Relaxed point defects in ZrO2 (Pca21)

Each is one defect in a periodic cell, named by the atoms that it adds and removes. Nearby atoms may have rearranged, and its site needn't be the most stable one. Unless it was free, the lattice is the bulk crystal's, which may come from another functional.

One interstitial O atom (O65Zr32, charge +2), loosely relaxed in r2SCAN:
97
Lattice="10.5737 0 0 5.2868 -10.1458 0 5.2868 0 -10.1966" pbc="T T T"
O 14.586 -10.019 -8.988
O 19.97 -10.017 -8.956
O 11.948 -0.01 -8.959
O 11.993 -5.296 -8.938
O 17.275 -5.331 -8.879
O 9.347 -4.924 -8.927
O 14.586 -4.913 -8.938
O 6.669 -0.276 -8.942
O 15.481 -7.68 -8.7
O 14.039 -7.407 -8.5
O 11.384 -7.952 -8.429
O 8.654 -7.344 -8.423
O 11.278 -2.863 -8.407
O 8.635 -2.204 -8.388
O 13.886 -2.157 -8.361
O 5.957 -2.981 -8.345
Zr 12.978 -9.126 -7.659
Zr 18.528 -9.104 -7.695
Zr 10.42 -6.278 -7.672
Zr 7.793 -3.884 -7.676
Zr 13.027 -3.894 -7.689
Zr 5.137 -1.267 -7.665
Zr 10.428 -1.163 -7.678
Zr 15.713 -6.063 -7.462
O 16.922 -7.889 -7.022
O 9.212 -9.989 -6.381
O 14.463 -9.934 -6.407
O 11.798 -5.267 -6.397
O 9.206 -4.832 -6.397
O 14.428 -4.837 -6.365
O 6.523 -0.22 -6.393
O 11.866 -0.236 -6.388
O 6.568 -5.216 -6.304
O 12.499 -7.96 -5.892
O 9.841 -7.264 -5.872
O 7.278 -7.943 -5.848
O 7.239 -2.873 -5.825
O 12.523 -2.903 -5.842
O 4.588 -2.18 -5.804
O 9.887 -2.146 -5.839
O 15.102 -7.156 -5.653
Zr 15.983 -8.974 -5.138
Zr 10.75 -8.949 -5.11
Zr 13.327 -6.263 -5.077
Zr 8.172 -6.089 -5.08
Zr 10.773 -3.845 -5.13
Zr 8.104 -1.191 -5.105
Zr 13.362 -1.2 -5.101
Zr 5.448 -3.84 -5.043
O 9.34 -9.949 -3.858
O 6.708 -0.17 -3.853
O 11.982 -0.152 -3.853
O 14.637 -9.932 -3.845
O 6.727 -5.226 -3.8
O 11.976 -5.233 -3.823
O 14.626 -4.869 -3.814
O 9.355 -4.84 -3.841
O 8.63 -7.263 -3.417
O 11.281 -7.951 -3.313
O 5.983 -7.942 -3.328
O 5.999 -2.869 -3.27
O 11.286 -2.853 -3.292
O 3.333 -2.195 -3.28
O 8.629 -2.161 -3.281
O 13.86 -7.235 -3.216
Zr 13.043 -8.965 -2.552
Zr 7.746 -8.92 -2.602
Zr 5.095 -6.267 -2.585
Zr 10.403 -6.259 -2.592
Zr 5.098 -1.183 -2.609
Zr 10.407 -1.176 -2.565
Zr 13.041 -3.897 -2.549
Zr 7.761 -3.841 -2.543
O 9.115 -9.998 -1.341
O 14.412 -9.965 -1.282
O 6.481 -5.26 -1.288
O 11.758 -5.292 -1.269
O 3.841 -4.895 -1.272
O 9.136 -4.889 -1.309
O 1.211 -0.19 -1.296
O 6.489 -0.237 -1.321
O 9.711 -7.343 -0.951
O 7.17 -7.937 -0.791
O 4.535 -7.293 -0.762
O 4.557 -2.205 -0.76
O 12.392 -7.968 -0.677
O 1.904 -2.93 -0.702
O 7.212 -2.905 -0.707
O 9.837 -2.211 -0.731
Zr 10.601 -9.026 -0.182
Zr 5.448 -8.965 -0.053
Zr 8.044 -6.209 -0.123
Zr 13.36 -6.282 -0.027
Zr 5.409 -3.895 -0.024
Zr 10.708 -3.926 -0.014
Zr 2.785 -1.229 -0.048
Zr 8.074 -1.195 -0.03

One interstitial O atom (O65Zr32, charge +1, atomic moments summing to 0.9 μB), loosely relaxed in r2SCAN:
97
Lattice="10.5737 0 0 5.2868 -10.1458 0 5.2868 0 -10.1966" pbc="T T T"
Zr 18.646 -6.266 -10.18
Zr 8.111 -1.204 -10.193
O 19.964 -9.912 -8.962
O 11.132 -7.538 -8.983
O 6.724 -0.049 -8.962
O 14.686 -9.978 -8.911
O 17.267 -5.252 -8.915
O 12.016 -5.191 -8.892
O 14.642 -4.899 -8.913
O 9.316 -4.822 -8.918
O 12.024 -0.182 -8.927
O 16.559 -7.953 -8.375
O 13.848 -7.288 -8.362
O 11.283 -2.878 -8.372
O 5.998 -2.833 -8.399
O 13.933 -2.162 -8.38
O 8.626 -7.206 -8.3
O 8.618 -2.14 -8.323
Zr 18.344 -8.944 -7.663
O 11.23 -8.015 -7.684
Zr 7.725 -3.852 -7.664
Zr 5.136 -1.14 -7.666
Zr 13.2 -9.048 -7.597
Zr 15.696 -6.254 -7.648
Zr 13.084 -3.868 -7.646
Zr 10.461 -1.202 -7.639
Zr 10.319 -6.07 -7.542
O 14.494 -9.987 -6.355
O 9.186 -9.92 -6.389
O 6.494 -5.255 -6.372
O 14.44 -4.88 -6.362
O 9.135 -4.828 -6.355
O 6.554 -0.22 -6.383
O 11.83 -0.181 -6.386
O 11.804 -5.247 -6.338
O 4.589 -2.18 -5.852
O 7.237 -7.959 -5.813
O 15.155 -7.277 -5.843
O 7.219 -2.9 -5.81
O 12.516 -2.87 -5.819
O 9.892 -2.183 -5.783
O 12.582 -8.025 -5.717
O 9.878 -7.176 -5.695
Zr 10.743 -8.951 -5.098
Zr 16.044 -8.967 -5.098
Zr 8.077 -6.259 -5.076
Zr 13.392 -6.244 -5.088
Zr 5.442 -3.881 -5.098
Zr 10.752 -3.878 -5.057
Zr 8.089 -1.207 -5.097
Zr 13.401 -1.178 -5.119
O 11.998 -0.209 -3.85
O 9.365 -9.962 -3.833
O 14.635 -9.972 -3.838
O 6.699 -5.272 -3.806
O 12.011 -5.274 -3.796
O 9.351 -4.881 -3.803
O 14.646 -4.9 -3.817
O 6.702 -0.2 -3.827
O 5.987 -7.989 -3.277
O 8.62 -7.257 -3.253
O 13.93 -7.272 -3.28
O 5.993 -2.896 -3.266
O 3.357 -2.206 -3.286
O 8.633 -2.218 -3.285
O 11.263 -7.982 -3.237
O 11.295 -2.92 -3.248
Zr 7.792 -8.981 -2.585
Zr 13.043 -8.962 -2.578
Zr 5.127 -6.274 -2.562
Zr 5.127 -1.194 -2.555
Zr 10.398 -1.229 -2.615
Zr 10.401 -6.264 -2.542
Zr 7.765 -3.911 -2.547
Zr 13.078 -3.904 -2.528
O 9.155 -9.97 -1.269
O 14.434 -10.01 -1.329
O 11.786 -5.276 -1.258
O 3.869 -4.93 -1.259
O 9.129 -4.9 -1.257
O 1.254 -0.294 -1.335
O 6.512 -0.203 -1.278
O 6.492 -5.297 -1.248
O 7.208 -7.99 -0.808
O 4.525 -7.358 -0.797
O 12.516 -7.97 -0.714
O 9.852 -7.267 -0.703
O 1.962 -2.919 -0.69
O 7.218 -2.894 -0.728
O 4.575 -2.202 -0.72
O 9.87 -2.196 -0.739
Zr 5.427 -9.122 -0.214
Zr 10.746 -8.969 -0.019
Zr 8.062 -6.291 -0.002
Zr 5.458 -3.9 -0.004
Zr 10.723 -3.9 -0.01
Zr 8.083 -1.201 -0.014
